Relaxed structures: Fm-3m ThN(111) on R-3m Sr2NBr(10-14)

12 cells of ThN(111) on 4 of Sr2NBr(10-14), with [3-2-1] along [3-2-1-1]; the film is strained by −0.2% and −2.6% in the plane and +1.5% along its normal. The learned potential PET-MAD placed the film on the substrate, for up to three pairs of terminations. DFT then relaxed up to 6 Å on each side of the interface, with the rest of the substrate held and the rest of the film rigid, and the same atoms of each slab alone.

The interface (28 Br, 76 N, 56 Sr and 48 Th atoms), relaxed in r2SCAN+rVV10:
208
Lattice="3.9231 8.5768 0 -11.7692 8.5768 0 0 0 44.8" pbc="T T F"
Br -0.005 2.003 7.201
Sr -5.883 4.688 7.225
Sr -1.96 4.688 7.225
Sr 1.963 4.688 7.225
Br -7.851 10.58 7.201
Br -3.928 10.58 7.201
Br -0.005 10.58 7.201
Sr -5.883 13.265 7.225
N -7.849 6.227 7.635
N -3.926 6.227 7.635
N -0.003 6.227 7.635
N -7.849 14.804 7.635
Sr -9.811 8.01 7.671
Sr -5.888 8.01 7.671
Sr -1.965 8.01 7.671
Sr 1.958 8.01 7.671
Sr -7.85 6.427 10.106
Sr -3.927 6.427 10.106
Sr -0.004 6.427 10.106
Sr -7.85 15.004 10.106
Br -1.963 3.846 10.284
N -9.811 8.18 10.296
N -5.888 8.18 10.296
N -1.964 8.18 10.296
N 1.958 8.18 10.296
Br -9.809 12.422 10.284
Br -5.886 12.422 10.284
Br -1.963 12.422 10.284
Sr 0.001 1.31 10.512
Sr -7.845 9.887 10.512
Sr -3.922 9.887 10.512
Sr 0.001 9.887 10.512
Sr -9.808 8.246 12.918
Sr -5.885 8.246 12.918
Sr -1.962 8.246 12.918
Sr 1.961 8.246 12.918
N 0 1.399 13.176
Br -3.923 5.688 13.176
Br 0 5.688 13.176
N -7.846 9.976 13.176
N -3.923 9.976 13.176
N 0 9.976 13.176
Br -7.846 14.264 13.176
Br -3.923 14.264 13.176
Sr -1.961 3.128 13.434
Sr -9.808 11.705 13.434
Sr -5.885 11.705 13.434
Sr -1.961 11.705 13.434
Sr 0 1.464 15.803
Sr -7.846 10.041 15.803
Sr -3.923 10.041 15.803
Sr 0 10.041 15.803
N -1.962 3.194 16.061
Br -9.808 7.482 16.061
Br -5.885 7.482 16.061
Br -1.962 7.482 16.061
Br 1.962 7.482 16.061
N -9.808 11.77 16.061
N -5.885 11.77 16.061
N -1.961 11.77 16.061
Sr -3.923 4.923 16.319
Sr 0 4.923 16.319
Sr -7.846 13.5 16.319
Sr -3.923 13.5 16.319
Sr -1.961 3.259 18.688
Sr -9.808 11.835 18.688
Sr -5.885 11.835 18.688
Sr -1.962 11.835 18.688
Br 0 0.7 18.946
N -3.923 4.988 18.946
N 0 4.988 18.946
Br -7.846 9.276 18.946
Br -3.923 9.276 18.946
Br 0 9.276 18.946
N -7.846 13.565 18.946
N -3.923 13.565 18.946
Sr -5.885 6.717 19.204
Sr -1.962 6.717 19.204
Sr 1.962 6.717 19.204
Sr -5.885 15.294 19.204
Sr -3.941 13.622 21.517
Sr -3.893 5.044 21.592
Sr -0.005 5.102 21.627
Sr -7.846 13.664 21.604
N -5.883 6.772 21.759
N -1.984 6.8 21.836
Br -5.855 11.083 21.777
N -5.88 15.397 21.828
Br -1.935 2.516 21.939
N 2.008 6.815 21.89
Sr -7.875 8.606 21.903
Br -9.83 11.119 21.866
Br -1.989 11.069 21.865
Sr -3.898 8.466 22.086
Sr 0.007 8.56 22.066
Sr -7.85 17.104 22.136
Sr -6.108 6.806 24.191
N -7.8 8.802 24.314
Sr -5.688 15.509 24.413
N -0.028 8.751 24.502
Sr 1.93 6.893 24.578
Br -3.947 12.867 24.633
Br 0.026 4.349 24.749
Sr -1.826 6.935 24.683
Br -7.737 13.043 24.695
Br -4.025 4.449 24.751
N -4.103 8.511 24.773
N -11.635 8.572 24.847
Sr -6.012 10.402 24.868
Sr -1.99 10.337 25.043
Sr -9.553 10.469 25.002
Sr -2.15 1.821 25.241
Th -4.634 7.899 26.878
Th -11.358 8.399 27.058
N -2.479 7.433 27.416
N -9.113 8.106 27.447
N -8.603 15.052 27.445
N -0.365 1.925 27.458
N -6.047 6.152 27.515
N -5.804 9.8 27.46
N -2.448 10.943 27.592
N -8.733 11.525 27.646
N 0.592 8.927 27.845
N -3.142 3.815 27.882
N -5.363 13.2 27.851
N 0.086 5.279 28.127
Th -5.242 4.235 28.427
Th -7.51 13.36 28.439
Th -8.1 6.371 28.512
Th -7.823 9.693 28.514
Th 1.002 3.311 28.615
Th -1.533 9.131 28.63
Th -4.515 11.249 28.616
Th -2.02 5.607 28.688
Th 1.372 6.979 28.719
Th -2.2 1.999 28.826
N -6.582 11.401 30.299
N -3.268 12.957 30.307
N 2.288 5.049 30.362
N -0.819 7.221 30.432
N -0.419 10.723 30.425
N -1.041 3.577 30.518
N -3.955 5.659 30.54
N -7.12 7.945 30.523
N -3.595 9.471 30.468
N -9.841 10.19 30.503
N -6.272 14.904 30.519
N 2.414 8.615 30.573
Th -6.061 6.046 31.703
Th -9.084 8.167 31.724
Th -5.733 9.58 31.723
Th -8.334 15.3 31.728
Th -0.158 1.712 31.81
Th -3.13 3.855 31.832
Th 0.145 5.298 31.807
Th -2.836 7.469 31.767
Th -2.444 11.065 31.784
Th -8.636 11.753 31.767
Th -5.382 13.138 31.755
Th 0.434 8.866 31.854
N -2.251 1.972 33.29
N 1.018 3.402 33.29
N -5.194 4.117 33.29
N -1.924 5.546 33.29
N -8.136 6.261 33.29
N 1.345 6.975 33.29
N -4.867 7.69 33.29
N -11.078 8.405 33.29
N -1.598 9.12 33.29
N -7.809 9.834 33.29
N -4.54 11.264 33.29
N -7.482 13.408 33.29
Th -1.053 3.648 34.79
Th 2.216 5.077 34.79
Th -3.995 5.792 34.79
Th -0.726 7.222 34.79
Th -6.937 7.936 34.79
Th 2.543 8.651 34.79
Th -3.668 9.366 34.79
Th -9.88 10.081 34.79
Th -0.399 10.795 34.79
Th -6.61 11.51 34.79
Th -3.341 12.94 34.79
Th -6.284 15.084 34.79
N -0.17 1.753 36.285
N -3.112 3.898 36.285
N 0.157 5.327 36.285
N -6.055 6.042 36.285
N -2.785 7.471 36.285
N -8.997 8.186 36.285
N 0.484 8.901 36.285
N -5.728 9.615 36.285
N -2.459 11.045 36.285
N -8.67 11.76 36.285
N -5.401 13.189 36.285
N -8.343 15.333 36.285
Th -2.248 1.983 37.681
Th 1.021 3.413 37.681
Th -5.19 4.128 37.681
Th -1.921 5.557 37.681
Th -8.132 6.272 37.681
Th 1.348 6.987 37.681
Th -4.863 7.701 37.681
Th -11.075 8.416 37.681
Th -1.594 9.131 37.681
Th -7.805 9.845 37.681
Th -4.536 11.275 37.681
Th -7.479 13.419 37.681

The strained slab of Fm-3m ThN(111) alone (48 N and 48 Th atoms), relaxed in r2SCAN+rVV10:
96
Lattice="3.9231 8.5768 0 -11.7692 8.5768 0 0 0 24" pbc="T T F"
Th -11.033 8.485 6.322
Th -4.903 7.791 6.377
N -0.107 1.627 7.333
N -6.03 6.203 7.333
N -2.985 7.534 7.339
N -9.091 8.235 7.299
N -8.238 15.475 7.256
N -5.753 9.523 7.391
N -3.063 3.926 7.613
N 0.425 8.892 7.632
N -2.455 11.121 7.618
N -5.327 13.267 7.645
N 0.201 5.354 7.735
N -8.599 11.797 7.673
Th -2.189 1.993 8.342
Th -1.931 5.705 8.341
Th 1.038 3.361 8.386
Th -5.161 4.301 8.355
Th -8.066 6.434 8.358
Th 1.499 7.074 8.369
Th -1.684 9.176 8.378
Th -7.822 9.84 8.379
Th -4.562 11.266 8.366
Th -7.415 13.613 8.362
N -0.992 3.598 10.133
N 2.266 5.166 10.142
N -0.388 10.819 10.12
N -6.53 11.459 10.113
N -3.267 13.053 10.087
N -0.811 7.229 10.174
N -3.936 5.676 10.328
N -7.129 7.978 10.312
N 2.398 8.671 10.338
N -9.797 10.258 10.323
N -6.253 14.941 10.316
N -3.58 9.514 10.354
Th -0.158 1.769 11.52
Th -3.076 3.883 11.548
Th 0.163 5.353 11.543
Th -6.047 6.098 11.514
Th -2.818 7.497 11.521
Th -9.075 8.224 11.524
Th -5.72 9.624 11.51
Th -8.339 15.376 11.538
Th 0.432 8.93 11.556
Th -2.416 11.132 11.551
Th -8.623 11.832 11.556
Th -5.357 13.186 11.557
N -2.235 2.027 13.057
N 1.034 3.456 13.057
N -5.177 4.171 13.057
N -1.908 5.601 13.057
N -8.12 6.315 13.057
N 1.361 7.03 13.057
N -4.851 7.745 13.057
N -11.062 8.459 13.057
N -1.581 9.174 13.057
N -7.793 9.889 13.057
N -4.523 11.318 13.057
N -7.466 13.463 13.057
Th -1.037 3.703 14.557
Th 2.233 5.132 14.557
Th -3.979 5.847 14.557
Th -0.71 7.276 14.557
Th -6.921 7.991 14.557
Th 2.56 8.706 14.557
Th -3.652 9.42 14.557
Th -9.863 10.135 14.557
Th -0.383 10.85 14.557
Th -6.594 11.565 14.557
Th -3.325 12.994 14.557
Th -6.267 15.138 14.557
N -0.154 1.808 16.053
N -3.096 3.952 16.053
N 0.173 5.381 16.053
N -6.038 6.096 16.053
N -2.769 7.526 16.053
N -8.981 8.24 16.053
N 0.5 8.955 16.053
N -5.711 9.67 16.053
N -2.442 11.099 16.053
N -8.654 11.814 16.053
N -5.385 13.244 16.053
N -8.327 15.388 16.053
Th -2.232 2.038 17.448
Th 1.038 3.467 17.448
Th -5.174 4.182 17.448
Th -1.905 5.612 17.448
Th -8.116 6.326 17.448
Th 1.365 7.041 17.448
Th -4.847 7.756 17.448
Th -11.058 8.47 17.448
Th -1.578 9.185 17.448
Th -7.789 9.9 17.448
Th -4.52 11.329 17.448
Th -7.462 13.474 17.448

The interface (28 Br, 76 N, 56 Sr and 48 Th atoms), relaxed in r2SCAN+rVV10:
208
Lattice="3.9231 8.5768 0 -11.7692 8.5768 0 0 0 44.8" pbc="T T F"
Br -0.005 2.003 6.962
Sr -5.883 4.688 6.986
Sr -1.96 4.688 6.986
Sr 1.963 4.688 6.986
Br -7.851 10.58 6.962
Br -3.928 10.58 6.962
Br -0.005 10.58 6.962
Sr -5.883 13.265 6.986
N -7.849 6.227 7.396
N -3.926 6.227 7.396
N -0.003 6.227 7.396
Sr -9.811 8.01 7.432
Sr -5.888 8.01 7.432
Sr -1.965 8.01 7.432
Sr 1.958 8.01 7.432
N -7.849 14.804 7.396
Sr -7.85 6.427 9.867
Sr -3.927 6.427 9.867
Sr -0.004 6.427 9.867
Sr -7.85 15.004 9.867
Br -1.963 3.846 10.045
Br -9.809 12.422 10.045
Br -5.886 12.422 10.045
Br -1.963 12.422 10.045
N -9.811 8.18 10.057
N -5.888 8.18 10.057
N -1.964 8.18 10.057
N 1.958 8.18 10.057
Sr 0.001 1.31 10.273
Sr -7.845 9.887 10.273
Sr -3.922 9.887 10.273
Sr 0.001 9.887 10.273
Sr -9.808 8.246 12.679
Sr -5.885 8.246 12.679
Sr -1.962 8.246 12.679
Sr 1.961 8.246 12.679
N 0 1.399 12.937
Br -3.923 5.688 12.937
Br 0 5.688 12.937
N -7.846 9.976 12.937
N -3.923 9.976 12.937
N 0 9.976 12.937
Br -7.846 14.264 12.937
Br -3.923 14.264 12.937
Sr -1.961 3.128 13.195
Sr -9.808 11.705 13.195
Sr -5.885 11.705 13.195
Sr -1.961 11.705 13.195
Sr 0 1.464 15.564
Sr -7.846 10.041 15.564
Sr -3.923 10.041 15.564
Sr 0 10.041 15.564
N -1.962 3.194 15.822
Br -9.808 7.482 15.822
Br -5.885 7.482 15.822
Br -1.962 7.482 15.822
Br 1.962 7.482 15.822
N -9.808 11.77 15.822
N -5.885 11.77 15.822
N -1.961 11.77 15.822
Sr -3.923 4.923 16.08
Sr 0 4.923 16.08
Sr -7.846 13.5 16.08
Sr -3.923 13.5 16.08
Sr -1.961 3.259 18.449
Sr -9.808 11.835 18.449
Sr -5.885 11.835 18.449
Sr -1.962 11.835 18.449
Br 0 0.7 18.707
N -3.923 4.988 18.707
N 0 4.988 18.707
Br -7.846 9.276 18.707
Br -3.923 9.276 18.707
Br 0 9.276 18.707
N -7.846 13.565 18.707
N -3.923 13.565 18.707
Sr -5.885 6.717 18.965
Sr -1.962 6.717 18.965
Sr 1.962 6.717 18.965
Sr -5.885 15.294 18.965
Sr -3.927 5.072 21.342
Sr 0.006 5.04 21.366
Sr -7.838 13.681 21.377
Sr -3.917 13.652 21.366
Br -5.893 11.1 21.524
Br -2 2.49 21.59
N -5.917 6.826 21.567
N -1.921 6.791 21.574
N 1.918 6.808 21.602
Br -9.766 11.088 21.632
Br -1.931 11.074 21.563
N -5.822 15.41 21.603
Sr -3.903 8.526 21.717
Sr 0.002 8.446 21.813
Sr -7.837 8.496 21.804
Sr -7.83 17.115 21.794
N -3.904 8.723 24.132
N -0.004 0.139 24.219
Sr -2.074 6.871 24.27
Sr -5.786 6.958 24.268
Sr 2.039 6.92 24.363
Sr -5.897 15.535 24.38
Br -3.965 4.279 24.48
Br -0.053 4.402 24.503
Sr -5.708 10.408 24.541
Br -7.77 12.922 24.47
Br -3.863 13.06 24.49
Sr -2.039 10.315 24.636
Sr -1.911 1.739 24.68
Sr -9.897 10.34 24.784
N -0.092 8.521 24.993
N -7.657 8.701 24.979
Th -0.372 8.204 27.264
Th -7.262 8.718 27.262
Th -0.88 4.499 27.843
Th -6.565 12.349 27.896
Th -3.301 13.714 27.856
Th -4.187 3.095 27.951
Th -3.994 6.664 28.017
Th 2.235 5.808 28.098
Th 2.65 9.423 28.07
Th -3.684 10.105 28.07
Th -6.365 15.91 28.122
Th -9.881 10.85 28.282
N -2.944 4.73 29.303
N -6.107 6.73 29.344
N -2.724 8.213 29.334
N 0.515 9.737 29.342
N -5.769 10.534 29.347
N -2.421 11.83 29.294
N -0.268 2.641 29.387
N 0.162 6.116 29.378
N -8.876 8.904 29.404
N -8.488 12.506 29.417
N -5.327 13.943 29.357
N 3.382 7.473 29.458
Th -1.872 6.395 30.818
Th -8.065 7.057 30.829
Th -4.856 8.508 30.847
Th -1.557 9.936 30.831
Th -2.208 2.823 30.886
Th 1.069 4.205 30.94
Th -5.133 4.917 30.869
Th 1.355 7.796 30.864
Th -7.719 10.622 30.871
Th -4.456 12.073 30.89
Th -7.421 14.213 30.94
Th -11.059 9.216 30.951
N -1.002 4.482 32.432
N -3.959 6.609 32.422
N -0.694 8.054 32.416
N -6.897 8.721 32.412
N 2.553 9.466 32.444
N -3.624 10.132 32.441
N -6.53 12.311 32.448
N -3.266 13.75 32.437
N 2.263 5.887 32.452
N -9.819 10.868 32.483
N -0.337 11.6 32.462
N -6.214 15.916 32.464
Th -0.128 2.558 33.921
Th -3.07 4.702 33.921
Th 0.199 6.131 33.921
Th -6.012 6.846 33.921
Th -2.743 8.275 33.921
Th -8.954 8.99 33.921
Th 0.526 9.705 33.921
Th -5.685 10.42 33.921
Th -2.416 11.849 33.921
Th -8.627 12.564 33.921
Th -5.358 13.993 33.921
Th -8.3 16.138 33.921
N -2.184 2.813 35.203
N 1.085 4.242 35.203
N -5.127 4.957 35.203
N -1.857 6.386 35.203
N -8.069 7.101 35.203
N 1.412 7.816 35.203
N -4.8 8.53 35.203
N -11.011 9.245 35.203
N -1.53 9.96 35.203
N -7.742 10.675 35.203
N -4.473 12.104 35.203
N -7.415 14.248 35.203
Th -1.009 4.446 37.076
Th 2.26 5.876 37.076
Th -3.952 6.59 37.076
Th -0.682 8.02 37.076
Th -6.894 8.735 37.076
Th 2.587 9.449 37.076
Th -3.624 10.164 37.076
Th -9.836 10.879 37.076
Th -0.355 11.594 37.076
Th -6.567 12.308 37.076
Th -3.298 13.738 37.076
Th -6.24 15.882 37.076
N -0.13 2.562 37.886
N -3.072 4.706 37.886
N 0.197 6.135 37.886
N -6.014 6.85 37.886
N -2.745 8.279 37.886
N -8.957 8.994 37.886
N 0.524 9.709 37.886
N -5.688 10.424 37.886
N -2.418 11.853 37.886
N -8.63 12.568 37.886
N -5.361 13.997 37.886
N -8.303 16.141 37.886

The strained slab of Fm-3m ThN(111) alone (48 N and 48 Th atoms), relaxed in r2SCAN+rVV10:
96
Lattice="3.9231 8.5768 0 -11.7692 8.5768 0 0 0 23.04" pbc="T T F"
Th -0.982 4.483 6.529
Th 2.287 5.913 6.529
Th -3.924 6.627 6.529
Th -0.655 8.057 6.529
Th -6.867 8.771 6.529
Th 2.614 9.486 6.529
Th -3.598 10.201 6.529
Th -9.809 10.916 6.529
Th -0.328 11.63 6.529
Th -6.54 12.345 6.53
Th -3.271 13.774 6.529
Th -6.213 15.919 6.529
N -0.117 2.556 7.947
N -3.06 4.7 7.947
N 0.21 6.129 7.947
N -6.002 6.844 7.947
N -2.733 8.274 7.947
N -8.944 8.988 7.947
N 0.537 9.703 7.947
N -5.675 10.417 7.947
N -2.406 11.847 7.947
N -8.618 12.562 7.947
N -5.348 13.992 7.947
N -8.29 16.136 7.947
Th -2.179 2.806 9.454
Th 1.091 4.235 9.454
Th -5.121 4.95 9.454
Th -1.852 6.379 9.454
Th -8.063 7.094 9.454
Th 1.418 7.809 9.454
Th -4.794 8.524 9.454
Th -11.005 9.238 9.454
Th -1.525 9.953 9.454
Th -7.736 10.668 9.455
Th -4.467 12.097 9.454
Th -7.409 14.241 9.454
N -0.981 4.478 10.998
N 2.288 5.907 10.998
N -3.923 6.622 10.998
N -0.654 8.052 10.998
N -6.865 8.766 10.998
N 2.615 9.481 10.998
N -3.596 10.195 10.998
N -9.808 10.91 10.998
N -0.327 11.625 10.998
N -6.538 12.34 10.998
N -3.269 13.769 10.998
N -6.212 15.914 10.998
Th -0.109 2.577 12.488
Th -3.051 4.722 12.488
Th 0.218 6.151 12.488
Th -5.994 6.866 12.488
Th -2.724 8.295 12.488
Th -8.936 9.01 12.488
Th 0.545 9.725 12.488
Th -5.667 10.44 12.488
Th -2.397 11.869 12.488
Th -8.609 12.584 12.488
Th -5.34 14.013 12.488
Th -8.282 16.157 12.488
N -2.166 2.832 13.77
N 1.103 4.262 13.77
N -5.108 4.977 13.77
N -1.839 6.406 13.77
N -8.05 7.121 13.77
N 1.43 7.836 13.77
N -4.781 8.55 13.77
N -10.993 9.265 13.77
N -1.512 9.98 13.77
N -7.724 10.694 13.77
N -4.454 12.124 13.77
N -7.397 14.268 13.77
Th -0.991 4.466 15.643
Th 2.278 5.895 15.643
Th -3.933 6.61 15.643
Th -0.664 8.04 15.643
Th -6.875 8.754 15.643
Th 2.605 9.469 15.643
Th -3.606 10.184 15.643
Th -9.818 10.899 15.643
Th -0.337 11.613 15.643
Th -6.548 12.328 15.643
Th -3.279 13.758 15.643
Th -6.221 15.902 15.643
N -0.111 2.581 16.453
N -3.054 4.726 16.453
N 0.215 6.155 16.453
N -5.996 6.87 16.453
N -2.727 8.299 16.453
N -8.938 9.014 16.453
N 0.542 9.729 16.453
N -5.669 10.443 16.453
N -2.4 11.873 16.453
N -8.611 12.588 16.453
N -5.342 14.017 16.453
N -8.284 16.161 16.453
